Relaxed structures: Pnnm PtGe2(010) on Fm-3m TiN(100)

1 cell of PtGe2(010) on 2 of TiN(100), with [001] along [011]; the film is strained by +3.9% and +1.8% in the plane and −2.3% along its normal. The learned potential PET-MAD placed the film on the substrate, for up to three pairs of terminations. DFT then relaxed up to 6 Å on each side of the interface, with the rest of the substrate held and the rest of the film rigid, and the same atoms of each slab alone.

The interface (8 Ge, 12 N, 4 Pt and 12 Ti atoms), relaxed in r2SCAN+rVV10:
36
Lattice="2.9929 0 0 0 5.9858 0 0 0 36" pbc="T T F"
N 0.001 0 6.506
N 0.001 2.993 6.506
Ti 1.496 1.494 6.689
Ti 1.496 4.487 6.689
N 1.496 1.495 8.669
Ti 2.991 2.991 8.69
N 1.496 4.488 8.669
Ti 2.991 5.984 8.69
Ti 1.494 1.496 10.77
N 2.992 2.992 10.799
Ti 1.494 4.489 10.77
N 2.992 5.984 10.799
Ti 2.992 0.005 12.917
N 1.495 1.504 12.869
Ti 2.992 3.004 12.924
N 1.495 4.496 12.892
N 2.991 0.016 15.031
Ti 1.495 1.497 14.968
N 2.991 3.011 15.017
Ti 1.495 4.519 15.009
Ti 2.992 2.933 17.011
Ti 2.992 0.102 17.076
N 1.495 1.533 17.095
N 1.495 4.499 17.197
Ge 1.498 4.478 19.241
Pt 0.002 0.369 19.925
Ge 1.498 2.289 20.59
Ge 0.003 5.327 22.216
Pt 1.5 3.378 22.877
Ge 0.003 1.433 23.637
Ge 1.501 4.445 25.164
Pt 0.003 0.387 25.935
Ge 1.499 2.348 26.593
Ge 0.001 5.263 28.229
Pt 1.496 3.329 28.866
Ge 0 1.461 29.475

The strained slab of Pnnm PtGe2(010) alone (8 Ge and 4 Pt atoms), relaxed in r2SCAN+rVV10:
12
Lattice="2.9929 0 0 0 5.9858 0 0 0 24" pbc="T T F"
Ge 1.501 4.652 6.901
Pt 0.004 0.513 7.597
Ge 1.501 2.469 8.149
Ge 0.004 5.425 9.803
Pt 1.501 3.489 10.473
Ge 0.004 1.541 11.225
Ge 1.501 4.557 12.762
Pt 0.003 0.498 13.533
Ge 1.499 2.46 14.191
Ge 0.001 5.375 15.827
Pt 1.496 3.441 16.464
Ge 0 1.573 17.073
